Relaxed structures from a DFT study of the etch step (*O)3SiF + PF3(g) → (*O)2SiF2 + *OPF2 (PF3 breaking the Si-O back bond) on amorphous SiO2 with 4.1 OH per nm²

They can include metastable forms, forms that only their symmetry keeps from distorting, and reference structures, such as a clean host or a free molecule. Many lattices were held, and may come from another functional. Learned potentials proposed many of the starting structures, and made any amorphous part.

A slab (4 F, 11 H, 59 O, 1 P and 29 Si atoms), relaxed in r2SCAN+rVV10 with the first 34 atoms held:
104
Lattice="12.0481 0 0 -0.1842 12.0409 0 0 0 25" pbc="T T F"
H 6.495 8.504 6
H 1.397 2.37 6.221
H 5.891 4.253 6.189
H 11.44 11.547 6.235
O 0.269 11.591 6.618
O 0.771 2.226 6.933
O 8.161 3.645 7.092
H 10.633 4.226 7.212
Si 6.606 3.958 7.436
Si 6.571 8.685 7.449
Si 0.771 0.764 7.654
O 7.192 10.182 7.744
H 2.94 4.14 7.884
Si 9.444 3.98 8.027
O 5.941 2.668 8.148
O 7.549 7.546 8.092
O 5.076 8.57 8.086
O 2.237 0.405 8.21
O 6.488 5.182 8.481
O 9.145 0.083 8.704
O 11.695 0.874 8.784
O 9.067 5.368 8.81
O 3.884 10.753 8.875
O 9.703 2.679 8.951
Si 7.654 6.183 8.968
Si 7.948 10.878 9.001
Si 3.326 0.06 9.347
Si 10.2 1.178 9.301
Si 4.285 9.267 9.312
O 8.806 9.659 9.647
O 2.968 8.441 9.835
O 6.863 11.426 10.101
O 5.329 9.28 10.562
O 2.308 11.819 10.685
Si 3.009 4.29 9.326
O 2.997 5.886 9.449
O 4.473 1.165 9.663
Si 5.363 2.519 9.673
O 4.38 3.752 9.992
O 1.8 3.567 10.136
O 7.319 6.432 10.531
Si 2.85 7.016 10.563
O 6.51 2.628 10.84
O 10.323 1.086 10.905
Si 9.202 9.47 11.213
O 1.403 6.786 11.261
O 11.72 3.262 11.541
O 10.688 9.998 11.482
O 4.142 7.015 11.556
Si 1.289 3.294 11.651
O 9.002 7.963 11.724
Si 7.098 11.474 11.704
O 9.026 3.167 11.799
Si 10.442 2.352 11.92
Si 4.96 8.389 11.906
Si 7.592 2.433 12.038
Si 7.658 7.077 11.97
Si 2.012 0.273 12.145
O 7.918 0.853 12.09
O 8.192 10.368 12.105
O 1.945 1.909 12.22
O 0.333 11.782 12.369
O 6.406 7.991 12.496
O 1.703 4.564 12.612
Si 1.164 6.114 12.723
O 5.847 11.258 12.706
O 3.946 9.234 12.836
Si 11.438 10.558 12.799
O 7.95 6.012 13.132
O 11.702 6.124 13.311
O 0.241 9.295 13.326
O 2.766 11.611 13.271
O 10.723 1.807 13.403
O 7.129 2.753 13.574
O 1.956 7.15 13.706
O 10.382 11.198 13.876
F 4.431 5.318 13.996
Si 3.352 10.247 13.952
Si 1.152 8.428 14.357
H 7.997 10.295 14.392
Si 5.95 11.199 14.354
Si 10.354 0.664 14.482
P 3.974 3.933 14.571
Si 8.223 6.287 14.733
Si 7.414 1.765 14.85
O 9.717 6.923 14.841
O 7.142 10.203 14.832
O 6.249 0.664 14.907
O 8.808 0.954 14.872
Si 11.251 6.48 14.865
O 2.263 9.476 14.876
O 4.567 10.632 14.933
H 7.067 8.207 15.17
F 2.693 4.442 15.358
O 7.124 7.265 15.384
O 0.12 7.74 15.397
O 8.265 4.882 15.508
O 11.32 0.747 15.771
F 4.941 3.91 15.817
O 11.474 5.193 15.823
H 7.501 4.554 15.985
H 0.326 5.033 16.122
F 7.296 2.578 16.191
H 11.281 1.54 16.313

A slab (4 F, 11 H, 59 O, 1 P and 29 Si atoms), relaxed in r2SCAN+rVV10 with the first 34 atoms held:
104
Lattice="12.0481 0 0 -0.1842 12.0409 0 0 0 25" pbc="T T F"
H 6.495 8.504 6
H 1.397 2.37 6.221
H 5.891 4.253 6.189
H 11.44 11.547 6.235
O 0.269 11.591 6.618
O 0.771 2.226 6.933
O 8.161 3.645 7.092
H 10.633 4.226 7.212
Si 6.606 3.958 7.436
Si 6.571 8.685 7.449
Si 0.771 0.764 7.654
O 7.192 10.182 7.744
H 2.94 4.14 7.884
Si 9.444 3.98 8.027
O 5.941 2.668 8.148
O 7.549 7.546 8.092
O 5.076 8.57 8.086
O 2.237 0.405 8.21
O 6.488 5.182 8.481
O 9.145 0.083 8.704
O 11.695 0.874 8.784
O 9.067 5.368 8.81
O 3.884 10.753 8.875
O 9.703 2.679 8.951
Si 7.654 6.183 8.968
Si 7.948 10.878 9.001
Si 3.326 0.06 9.347
Si 10.2 1.178 9.301
Si 4.285 9.267 9.312
O 8.806 9.659 9.647
O 2.968 8.441 9.835
O 6.863 11.426 10.101
O 5.329 9.28 10.562
O 2.308 11.819 10.685
Si 2.943 4.273 9.352
O 2.971 5.869 9.49
Si 5.336 2.52 9.636
O 4.483 1.148 9.66
O 4.315 3.706 10.007
O 1.718 3.574 10.186
O 7.344 6.453 10.528
Si 2.863 7.022 10.591
O 6.588 2.667 10.653
O 10.256 1.038 10.907
Si 9.271 9.513 11.198
O 1.453 6.787 11.35
O 10.816 9.889 11.408
O 4.169 7.036 11.563
Si 1.285 3.25 11.73
Si 7.153 11.539 11.707
O 11.721 3.063 11.785
O 8.997 8.035 11.753
O 9.045 3.147 11.888
Si 4.993 8.401 11.918
Si 10.379 2.199 12.04
Si 7.538 2.548 11.951
Si 7.687 7.1 11.962
O 8.379 10.554 12.07
Si 2.056 0.265 12.158
O 7.749 0.975 12.175
O 2.029 1.893 12.252
O 0.365 11.771 12.331
O 6.439 8.001 12.502
O 1.689 4.525 12.671
Si 11.636 10.408 12.699
Si 1.222 6.086 12.802
O 5.971 11.167 12.751
O 4.035 9.243 12.903
O 8.007 6.006 13.087
O 0.591 9.218 13.111
O 6.798 3.239 13.227
F 4.95 4.791 13.339
O 2.811 11.603 13.277
O 11.748 6.169 13.355
O 10.4 1.503 13.493
P 5.28 3.305 13.752
O 2.066 7.056 13.815
O 10.63 10.872 13.896
Si 3.444 10.286 13.993
Si 1.308 8.414 14.341
H 8.016 9.847 14.416
Si 6.134 11.055 14.379
Si 10.713 0.318 14.556
Si 8.326 6.231 14.678
O 9.706 7.097 14.764
O 7.136 9.845 14.817
Si 11.247 6.623 14.866
O 2.383 9.474 14.921
O 4.661 10.762 14.949
O 6.873 0.409 15
O 0.067 0.579 15.316
F 5.635 3.604 15.266
O 0.138 7.886 15.328
H 6.942 7.907 15.258
O 8.674 4.812 15.377
O 7.118 6.971 15.435
H 8.003 4.137 15.52
O 9.471 0.268 15.595
H 0.245 1.438 15.707
O 11.422 5.404 15.912
H 10.606 4.899 16.043
Si 8.025 0.74 16.074
F 8.016 2.301 16.3
F 7.701 0.075 17.455

A slab (4 F, 11 H, 59 O, 1 P and 29 Si atoms), relaxed in r2SCAN+rVV10 with the first 34 atoms held:
104
Lattice="12.0481 0 0 -0.1842 12.0409 0 0 0 25" pbc="T T F"
H 6.495 8.504 6
H 1.397 2.37 6.221
H 5.891 4.253 6.189
H 11.44 11.547 6.235
O 0.269 11.591 6.618
O 0.771 2.226 6.933
O 8.161 3.645 7.092
H 10.633 4.226 7.212
Si 6.606 3.958 7.436
Si 6.571 8.685 7.449
Si 0.771 0.764 7.654
O 7.192 10.182 7.744
H 2.94 4.14 7.884
Si 9.444 3.98 8.027
O 5.941 2.668 8.148
O 7.549 7.546 8.092
O 5.076 8.57 8.086
O 2.237 0.405 8.21
O 6.488 5.182 8.481
O 9.145 0.083 8.704
O 11.695 0.874 8.784
O 9.067 5.368 8.81
O 3.884 10.753 8.875
O 9.703 2.679 8.951
Si 7.654 6.183 8.968
Si 7.948 10.878 9.001
Si 3.326 0.06 9.347
Si 10.2 1.178 9.301
Si 4.285 9.267 9.312
O 8.806 9.659 9.647
O 2.968 8.441 9.835
O 6.863 11.426 10.101
O 5.329 9.28 10.562
O 2.308 11.819 10.685
Si 3.017 4.295 9.328
O 3.009 5.891 9.452
O 4.473 1.165 9.661
Si 5.365 2.517 9.672
O 4.39 3.754 9.992
O 1.814 3.579 10.148
O 7.308 6.419 10.531
Si 2.844 7.018 10.568
O 6.522 2.621 10.828
O 10.337 1.088 10.903
Si 9.197 9.463 11.215
O 1.398 6.781 11.264
O 11.731 3.276 11.533
O 10.684 9.979 11.495
O 4.132 7.026 11.568
Si 1.301 3.305 11.663
O 8.991 7.951 11.713
Si 7.103 11.48 11.705
O 9.043 3.177 11.762
Si 10.458 2.363 11.907
Si 4.955 8.398 11.91
Si 7.617 2.435 12.011
Si 7.645 7.074 11.963
Si 2.005 0.276 12.143
O 7.944 0.855 12.079
O 8.182 10.359 12.106
O 1.943 1.91 12.219
O 0.325 11.781 12.358
O 6.401 7.995 12.492
O 1.701 4.573 12.631
Si 1.16 6.121 12.736
O 5.853 11.296 12.714
Si 11.435 10.559 12.804
O 3.965 9.25 12.855
O 7.917 6.016 13.145
O 11.7 6.144 13.326
O 2.751 11.61 13.272
O 10.725 1.83 13.397
O 0.245 9.31 13.353
O 7.183 2.774 13.55
O 1.965 7.167 13.699
O 10.366 11.209 13.866
F 4.211 3.213 13.985
Si 3.354 10.263 13.965
P 4.351 4.743 14.345
Si 1.162 8.433 14.373
H 7.993 10.315 14.41
Si 5.95 11.238 14.363
Si 10.376 0.678 14.473
Si 8.24 6.404 14.712
O 9.688 7.147 14.721
Si 7.443 1.792 14.829
Si 11.188 6.557 14.847
O 7.132 10.226 14.838
O 6.277 0.699 14.923
O 8.834 0.979 14.888
O 2.279 9.476 14.892
O 4.563 10.681 14.94
H 7.021 8.265 15.168
F 3.12 4.83 15.319
O 7.089 7.317 15.361
O 0.134 7.734 15.409
F 5.458 4.577 15.464
O 8.462 5.052 15.577
O 11.373 0.748 15.737
O 11.24 5.272 15.821
H 7.719 4.509 15.863
H 10.357 4.921 16.021
F 7.347 2.691 16.125
H 11.543 1.594 16.158

A slab (4 F, 11 H, 59 O, 1 P and 29 Si atoms), relaxed in r2SCAN+rVV10 with the first 34 atoms held:
104
Lattice="12.0481 0 0 -0.1842 12.0409 0 0 0 25" pbc="T T F"
H 6.495 8.504 6
H 1.397 2.37 6.221
H 5.891 4.253 6.189
H 11.44 11.547 6.235
O 0.269 11.591 6.618
O 0.771 2.226 6.933
O 8.161 3.645 7.092
H 10.633 4.226 7.212
Si 6.606 3.958 7.436
Si 6.571 8.685 7.449
Si 0.771 0.764 7.654
O 7.192 10.182 7.744
H 2.94 4.14 7.884
Si 9.444 3.98 8.027
O 5.941 2.668 8.148
O 7.549 7.546 8.092
O 5.076 8.57 8.086
O 2.237 0.405 8.21
O 6.488 5.182 8.481
O 9.145 0.083 8.704
O 11.695 0.874 8.784
O 9.067 5.368 8.81
O 3.884 10.753 8.875
O 9.703 2.679 8.951
Si 7.654 6.183 8.968
Si 7.948 10.878 9.001
Si 3.326 0.06 9.347
Si 10.2 1.178 9.301
Si 4.285 9.267 9.312
O 8.806 9.659 9.647
O 2.968 8.441 9.835
O 6.863 11.426 10.101
O 5.329 9.28 10.562
O 2.308 11.819 10.685
Si 3.016 4.298 9.327
O 3.036 5.894 9.453
O 4.473 1.159 9.656
Si 5.359 2.512 9.661
O 4.377 3.739 9.995
O 1.796 3.609 10.147
O 7.31 6.459 10.517
Si 2.861 7.02 10.565
O 6.533 2.612 10.785
O 10.34 1.094 10.903
O 1.403 6.788 11.243
Si 9.176 9.472 11.222
O 11.721 3.282 11.548
O 10.65 10.029 11.498
O 4.131 7.032 11.586
Si 1.29 3.314 11.66
O 9.005 7.962 11.747
Si 7.083 11.496 11.709
O 9.033 3.171 11.758
Si 10.447 2.362 11.919
Si 4.979 8.394 11.924
Si 7.6 2.439 11.988
Si 7.673 7.054 11.969
Si 1.998 0.288 12.135
O 7.949 0.862 12.076
O 8.132 10.341 12.111
O 1.953 1.926 12.206
O 0.308 11.822 12.344
O 6.414 7.94 12.522
O 1.687 4.586 12.635
Si 1.149 6.136 12.706
O 5.826 11.348 12.716
Si 11.399 10.62 12.801
O 4.002 9.253 12.88
O 8.007 5.889 13.014
O 11.678 6.159 13.282
O 0.216 9.365 13.34
O 2.731 11.606 13.259
O 10.733 1.823 13.403
O 7.056 2.809 13.475
O 1.916 7.185 13.698
O 10.337 11.262 13.865
Si 3.362 10.28 13.964
H 7.816 10.14 14.212
Si 1.124 8.477 14.346
F 3.845 3.068 14.405
Si 5.93 11.33 14.375
Si 10.285 0.717 14.493
Si 8.517 5.607 14.527
O 9.219 4.138 14.619
Si 7.364 1.912 14.81
P 3.938 4.574 14.842
Si 11.258 6.487 14.847
O 6.205 0.803 14.924
O 8.761 1.106 14.882
O 9.668 6.716 14.904
O 2.268 9.483 14.875
O 7.164 10.418 14.865
O 4.54 10.751 14.946
H 10.067 4.122 15.089
O 0.063 7.781 15.37
F 2.483 4.672 15.499
O 7.237 5.747 15.499
O 11.221 0.785 15.808
O 11.566 5.177 15.775
H 0.436 4.911 15.898
F 7.211 2.849 16.073
H 7.079 5.029 16.12
F 4.704 4.341 16.196
H 10.942 1.334 16.543

A slab (4 F, 11 H, 59 O, 1 P and 29 Si atoms), relaxed in r2SCAN+rVV10 with the first 34 atoms held:
104
Lattice="12.0481 0 0 -0.1842 12.0409 0 0 0 25" pbc="T T F"
H 6.495 8.504 6
H 1.397 2.37 6.221
H 5.891 4.253 6.189
H 11.44 11.547 6.235
O 0.269 11.591 6.618
O 0.771 2.226 6.933
O 8.161 3.645 7.092
H 10.633 4.226 7.212
Si 6.606 3.958 7.436
Si 6.571 8.685 7.449
Si 0.771 0.764 7.654
O 7.192 10.182 7.744
H 2.94 4.14 7.884
Si 9.444 3.98 8.027
O 5.941 2.668 8.148
O 7.549 7.546 8.092
O 5.076 8.57 8.086
O 2.237 0.405 8.21
O 6.488 5.182 8.481
O 9.145 0.083 8.704
O 11.695 0.874 8.784
O 9.067 5.368 8.81
O 3.884 10.753 8.875
O 9.703 2.679 8.951
Si 7.654 6.183 8.968
Si 7.948 10.878 9.001
Si 3.326 0.06 9.347
Si 10.2 1.178 9.301
Si 4.285 9.267 9.312
O 8.806 9.659 9.647
O 2.968 8.441 9.835
O 6.863 11.426 10.101
O 5.329 9.28 10.562
O 2.308 11.819 10.685
Si 3.012 4.292 9.327
O 3.004 5.889 9.448
O 4.473 1.164 9.66
Si 5.363 2.518 9.672
O 4.383 3.751 9.993
O 1.804 3.581 10.145
O 7.319 6.431 10.53
Si 2.847 7.016 10.562
O 6.516 2.624 10.831
O 10.328 1.088 10.904
Si 9.201 9.471 11.214
O 1.398 6.786 11.256
O 11.724 3.267 11.542
O 10.685 10.001 11.487
O 4.136 7.016 11.561
Si 1.293 3.302 11.661
O 9.002 7.963 11.724
Si 7.098 11.476 11.704
O 9.031 3.17 11.781
Si 10.446 2.357 11.916
Si 4.959 8.39 11.907
Si 7.599 2.436 12.027
Si 7.659 7.076 11.968
Si 2.012 0.278 12.144
O 7.922 0.854 12.091
O 8.188 10.366 12.105
O 1.949 1.913 12.216
O 0.33 11.791 12.367
O 6.404 7.986 12.495
O 1.695 4.575 12.624
Si 1.151 6.122 12.721
O 5.846 11.261 12.704
O 3.95 9.234 12.842
Si 11.43 10.573 12.801
O 7.947 6.008 13.131
O 11.691 6.142 13.31
O 0.236 9.314 13.337
O 2.762 11.609 13.268
O 10.716 1.819 13.403
O 7.144 2.771 13.56
O 1.948 7.164 13.698
O 10.367 11.215 13.873
F 4.119 3.228 13.978
Si 3.355 10.254 13.953
P 4.256 4.736 14.409
Si 1.151 8.443 14.358
H 8.006 10.318 14.415
Si 5.951 11.208 14.353
Si 10.347 0.681 14.486
Si 8.234 6.297 14.728
Si 7.404 1.786 14.84
O 9.714 6.968 14.82
O 7.142 10.212 14.834
O 6.253 0.674 14.895
O 8.806 0.987 14.891
Si 11.243 6.506 14.863
O 2.27 9.478 14.88
O 4.569 10.64 14.934
H 7.061 8.206 15.157
F 2.975 4.794 15.335
O 7.112 7.261 15.366
O 0.124 7.754 15.403
O 8.329 4.907 15.521
F 5.299 4.51 15.574
O 11.322 0.752 15.768
O 11.467 5.223 15.825
H 7.553 4.506 15.92
F 7.25 2.621 16.167
H 11.306 1.547 16.306
H 0.254 5.186 16.299

A slab (4 F, 11 H, 59 O, 1 P and 29 Si atoms), relaxed in r2SCAN+rVV10 with the first 34 atoms held:
104
Lattice="12.0481 0 0 -0.1842 12.0409 0 0 0 25" pbc="T T F"
H 6.495 8.504 6
H 1.397 2.37 6.221
H 5.891 4.253 6.189
H 11.44 11.547 6.235
O 0.269 11.591 6.618
O 0.771 2.226 6.933
O 8.161 3.645 7.092
H 10.633 4.226 7.212
Si 6.606 3.958 7.436
Si 6.571 8.685 7.449
Si 0.771 0.764 7.654
O 7.192 10.182 7.744
H 2.94 4.14 7.884
Si 9.444 3.98 8.027
O 5.941 2.668 8.148
O 7.549 7.546 8.092
O 5.076 8.57 8.086
O 2.237 0.405 8.21
O 6.488 5.182 8.481
O 9.145 0.083 8.704
O 11.695 0.874 8.784
O 9.067 5.368 8.81
O 3.884 10.753 8.875
O 9.703 2.679 8.951
Si 7.654 6.183 8.968
Si 7.948 10.878 9.001
Si 3.326 0.06 9.347
Si 10.2 1.178 9.301
Si 4.285 9.267 9.312
O 8.806 9.659 9.647
O 2.968 8.441 9.835
O 6.863 11.426 10.101
O 5.329 9.28 10.562
O 2.308 11.819 10.685
Si 3.015 4.295 9.328
O 3.027 5.892 9.454
O 4.473 1.16 9.657
Si 5.361 2.513 9.662
O 4.379 3.741 9.994
O 1.799 3.599 10.146
O 7.304 6.461 10.516
Si 2.858 7.019 10.566
O 6.537 2.613 10.782
O 10.341 1.1 10.904
Si 9.181 9.476 11.222
O 1.404 6.787 11.252
O 10.656 10.026 11.504
O 11.727 3.283 11.552
O 4.133 7.028 11.582
Si 1.296 3.313 11.662
O 9.001 7.965 11.742
Si 7.087 11.497 11.708
O 9.032 3.176 11.77
Si 10.448 2.368 11.921
Si 4.975 8.393 11.92
Si 7.597 2.441 11.994
Si 7.668 7.06 11.964
Si 2.003 0.287 12.138
O 7.948 0.864 12.075
O 8.144 10.35 12.11
O 1.958 1.924 12.211
O 0.314 11.818 12.359
O 6.408 7.942 12.527
O 1.706 4.582 12.632
Si 1.165 6.129 12.718
O 5.832 11.333 12.712
Si 11.397 10.622 12.811
O 3.992 9.248 12.873
O 7.995 5.901 13.019
O 11.7 6.138 13.308
O 2.744 11.609 13.261
O 10.73 1.836 13.409
O 0.203 9.364 13.364
O 7.042 2.805 13.475
O 1.93 7.192 13.699
O 10.325 11.273 13.865
Si 3.365 10.277 13.963
H 7.917 10.271 14.286
Si 1.131 8.475 14.353
Si 5.938 11.312 14.37
Si 10.274 0.732 14.495
Si 8.481 5.718 14.558
F 3.938 3.07 14.676
O 9.091 4.223 14.728
Si 7.34 1.919 14.82
O 6.204 0.783 14.91
O 8.748 1.116 14.88
Si 11.262 6.494 14.859
O 9.682 6.792 14.872
O 2.272 9.487 14.877
O 7.149 10.364 14.861
O 4.554 10.72 14.944
P 3.943 4.589 15.073
H 9.883 4.184 15.285
O 0.089 7.771 15.388
F 2.41 4.67 15.531
O 7.243 5.946 15.573
H 6.872 6.83 15.64
O 11.205 0.789 15.815
O 11.499 5.196 15.821
H 0.356 4.895 15.962
F 7.156 2.825 16.087
F 4.537 4.435 16.512
H 10.911 1.315 16.561

A slab (4 F, 11 H, 59 O, 1 P and 29 Si atoms), relaxed in r2SCAN+rVV10 with the first 34 atoms held:
104
Lattice="12.0481 0 0 -0.1842 12.0409 0 0 0 25" pbc="T T F"
H 6.495 8.504 6
H 1.397 2.37 6.221
H 5.891 4.253 6.189
H 11.44 11.547 6.235
O 0.269 11.591 6.618
O 0.771 2.226 6.933
O 8.161 3.645 7.092
H 10.633 4.226 7.212
Si 6.606 3.958 7.436
Si 6.571 8.685 7.449
Si 0.771 0.764 7.654
O 7.192 10.182 7.744
H 2.94 4.14 7.884
Si 9.444 3.98 8.027
O 5.941 2.668 8.148
O 7.549 7.546 8.092
O 5.076 8.57 8.086
O 2.237 0.405 8.21
O 6.488 5.182 8.481
O 9.145 0.083 8.704
O 11.695 0.874 8.784
O 9.067 5.368 8.81
O 3.884 10.753 8.875
O 9.703 2.679 8.951
Si 7.654 6.183 8.968
Si 7.948 10.878 9.001
Si 3.326 0.06 9.347
Si 10.2 1.178 9.301
Si 4.285 9.267 9.312
O 8.806 9.659 9.647
O 2.968 8.441 9.835
O 6.863 11.426 10.101
O 5.329 9.28 10.562
O 2.308 11.819 10.685
Si 2.932 4.268 9.354
O 2.951 5.867 9.495
Si 5.336 2.523 9.637
O 4.482 1.149 9.661
O 4.305 3.704 10.004
O 1.7 3.583 10.191
O 7.353 6.479 10.525
O 6.609 2.689 10.619
Si 2.859 7.022 10.59
O 10.243 1.033 10.905
Si 9.299 9.548 11.191
O 1.452 6.801 11.365
O 10.863 9.86 11.374
O 4.166 7.03 11.564
Si 1.265 3.246 11.734
Si 7.165 11.53 11.717
O 11.702 3.054 11.805
O 8.988 8.085 11.773
O 9.027 3.117 11.918
Si 4.988 8.402 11.913
Si 7.501 2.56 11.956
Si 7.697 7.132 11.954
O 8.48 10.659 12.026
Si 10.363 2.174 12.056
Si 2.059 0.273 12.154
O 7.632 0.987 12.212
O 2.019 1.895 12.242
O 0.375 11.765 12.315
O 6.42 7.977 12.52
O 1.667 4.525 12.678
Si 11.667 10.388 12.669
Si 1.221 6.086 12.803
O 6.046 11.024 12.778
O 4.01 9.229 12.896
O 8.062 6.018 13.051
O 0.643 9.202 13.062
O 6.726 3.311 13.161
O 2.817 11.616 13.276
O 11.748 6.163 13.382
O 10.399 1.441 13.489
F 4.373 2.948 13.53
O 2.063 7.037 13.844
O 10.696 10.821 13.898
Si 3.461 10.301 13.981
P 5.676 3.362 14.344
F 5.395 4.945 14.301
Si 1.323 8.427 14.321
Si 6.206 10.935 14.417
Si 10.758 0.273 14.549
Si 8.353 6.15 14.64
Si 11.287 6.617 14.897
O 9.722 6.976 14.907
O 2.387 9.491 14.919
O 7.223 9.818 14.936
O 4.678 10.755 14.935
O 6.985 0.291 15.005
H 7.087 8.856 15.011
O 0.11 0.726 15.238
O 8.394 4.626 15.169
H 6.31 6.663 15.297
O 0.132 7.932 15.311
O 7.187 7.06 15.351
O 9.586 0.188 15.655
H 0.46 0.181 15.947
H 8.806 4.396 16.005
O 11.463 5.407 15.964
Si 8.11 0.579 16.12
H 0.267 4.98 16.072
F 8.073 2.118 16.46
F 7.596 11.864 17.456

A slab (4 F, 11 H, 59 O, 1 P and 29 Si atoms), relaxed in r2SCAN+rVV10 with the first 34 atoms held:
104
Lattice="12.0481 0 0 -0.1842 12.0409 0 0 0 25" pbc="T T F"
H 6.495 8.504 6
H 1.397 2.37 6.221
H 5.891 4.253 6.189
H 11.44 11.547 6.235
O 0.269 11.591 6.618
O 0.771 2.226 6.933
O 8.161 3.645 7.092
H 10.633 4.226 7.212
Si 6.606 3.958 7.436
Si 6.571 8.685 7.449
Si 0.771 0.764 7.654
O 7.192 10.182 7.744
H 2.94 4.14 7.884
Si 9.444 3.98 8.027
O 5.941 2.668 8.148
O 7.549 7.546 8.092
O 5.076 8.57 8.086
O 2.237 0.405 8.21
O 6.488 5.182 8.481
O 9.145 0.083 8.704
O 11.695 0.874 8.784
O 9.067 5.368 8.81
O 3.884 10.753 8.875
O 9.703 2.679 8.951
Si 7.654 6.183 8.968
Si 7.948 10.878 9.001
Si 3.326 0.06 9.347
Si 10.2 1.178 9.301
Si 4.285 9.267 9.312
O 8.806 9.659 9.647
O 2.968 8.441 9.835
O 6.863 11.426 10.101
O 5.329 9.28 10.562
O 2.308 11.819 10.685
Si 2.929 4.27 9.353
O 2.946 5.868 9.494
Si 5.334 2.524 9.633
O 4.481 1.151 9.663
O 4.307 3.709 9.995
O 1.703 3.581 10.195
O 7.351 6.479 10.523
O 6.602 2.694 10.623
Si 2.858 7.023 10.591
O 10.239 1.042 10.906
Si 9.3 9.547 11.191
O 1.452 6.8 11.367
O 10.862 9.869 11.376
O 4.168 7.026 11.562
Si 1.267 3.247 11.738
Si 7.164 11.524 11.718
O 11.704 3.054 11.806
O 8.993 8.081 11.769
O 9.017 3.119 11.937
Si 4.992 8.399 11.913
Si 7.495 2.555 11.962
Si 7.704 7.127 11.954
O 8.48 10.655 12.028
Si 10.36 2.18 12.061
Si 2.062 0.275 12.155
O 7.631 0.982 12.205
O 2.035 1.901 12.251
O 0.376 11.777 12.316
O 6.423 7.969 12.519
O 1.672 4.527 12.681
Si 11.664 10.4 12.672
Si 1.217 6.088 12.808
O 6.048 11.012 12.777
O 4.01 9.224 12.893
O 8.067 5.998 13.034
O 0.646 9.214 13.055
O 6.687 3.271 13.184
O 2.828 11.618 13.272
O 11.746 6.166 13.383
O 10.403 1.444 13.489
P 5.151 3.561 13.503
O 2.059 7.043 13.846
O 10.697 10.834 13.903
Si 3.466 10.3 13.98
F 5.325 5.036 14.098
Si 1.32 8.438 14.315
Si 6.214 10.906 14.417
Si 10.767 0.287 14.558
Si 8.373 6.087 14.627
F 5.053 2.835 14.901
Si 11.288 6.625 14.9
O 9.718 6.957 14.891
O 2.386 9.496 14.915
O 7.211 9.762 14.921
O 4.683 10.744 14.934
O 7.015 0.248 15
H 7.056 8.806 14.998
O 8.5 4.554 15.097
O 0.128 0.738 15.229
H 6.326 6.54 15.326
O 0.125 7.95 15.302
O 7.196 6.953 15.372
O 9.605 0.22 15.676
H 0.453 0.236 15.98
H 8.775 4.314 15.984
O 11.504 5.435 15.98
Si 8.113 0.57 16.127
H 0.344 5.195 16.252
F 8.018 2.104 16.478
F 7.613 11.834 17.455

A slab (4 F, 11 H, 59 O, 1 P and 29 Si atoms), relaxed in r2SCAN+rVV10 with the first 34 atoms held:
104
Lattice="12.0481 0 0 -0.1842 12.0409 0 0 0 25" pbc="T T F"
H 6.495 8.504 6
H 1.397 2.37 6.221
H 5.891 4.253 6.189
H 11.44 11.547 6.235
O 0.269 11.591 6.618
O 0.771 2.226 6.933
O 8.161 3.645 7.092
H 10.633 4.226 7.212
Si 6.606 3.958 7.436
Si 6.571 8.685 7.449
Si 0.771 0.764 7.654
O 7.192 10.182 7.744
H 2.94 4.14 7.884
Si 9.444 3.98 8.027
O 5.941 2.668 8.148
O 7.549 7.546 8.092
O 5.076 8.57 8.086
O 2.237 0.405 8.21
O 6.488 5.182 8.481
O 9.145 0.083 8.704
O 11.695 0.874 8.784
O 9.067 5.368 8.81
O 3.884 10.753 8.875
O 9.703 2.679 8.951
Si 7.654 6.183 8.968
Si 7.948 10.878 9.001
Si 3.326 0.06 9.347
Si 10.2 1.178 9.301
Si 4.285 9.267 9.312
O 8.806 9.659 9.647
O 2.968 8.441 9.835
O 6.863 11.426 10.101
O 5.329 9.28 10.562
O 2.308 11.819 10.685
Si 2.937 4.272 9.35
O 2.959 5.871 9.491
Si 5.336 2.525 9.64
O 4.481 1.153 9.661
O 4.314 3.716 9.992
O 1.71 3.581 10.188
O 7.358 6.453 10.536
Si 2.862 7.023 10.59
O 6.591 2.701 10.653
O 10.251 1.031 10.904
Si 9.286 9.53 11.193
O 1.45 6.798 11.353
O 10.846 9.859 11.372
O 4.166 7.034 11.568
Si 1.268 3.247 11.728
Si 7.159 11.527 11.715
O 11.704 3.066 11.788
O 8.999 8.055 11.762
O 9.043 3.126 11.914
Si 4.986 8.41 11.917
Si 10.375 2.177 12.047
Si 7.521 2.55 11.962
Si 7.692 7.128 11.962
O 8.44 10.61 12.039
Si 2.042 0.269 12.149
O 7.697 0.978 12.182
O 2 1.89 12.243
O 0.356 11.765 12.299
O 6.429 8.005 12.502
O 1.671 4.526 12.672
Si 11.653 10.389 12.664
Si 1.21 6.084 12.791
O 6.004 11.089 12.764
O 4.01 9.236 12.9
F 4.428 3.038 12.953
O 8.01 6.048 13.114
O 0.633 9.206 13.058
O 6.814 3.256 13.242
O 2.786 11.607 13.277
O 11.733 6.162 13.352
O 10.414 1.455 13.486
P 5.466 3.912 13.788
O 2.049 7.033 13.836
O 10.678 10.822 13.887
Si 3.442 10.301 13.984
Si 1.306 8.421 14.314
Si 6.161 11.034 14.406
Si 10.729 0.269 14.544
Si 8.246 6.26 14.712
Si 11.281 6.588 14.88
O 9.713 6.913 14.897
O 2.374 9.478 14.917
O 7.225 9.974 14.943
O 4.647 10.787 14.934
O 6.894 0.419 14.963
H 7.112 9.005 15.013
F 5.34 3.098 15.136
O 0.06 0.707 15.277
O 7.172 7.345 15.309
O 0.11 7.918 15.294
H 8.335 4.063 15.463
O 9.507 0.185 15.598
O 7.947 4.937 15.561
O 11.504 5.373 15.925
H 6.536 6.98 15.93
H 0.383 0.167 16.003
Si 8.072 0.756 15.997
F 8.181 2.335 16.073
H 0.342 5.08 16.146
F 7.711 0.27 17.444
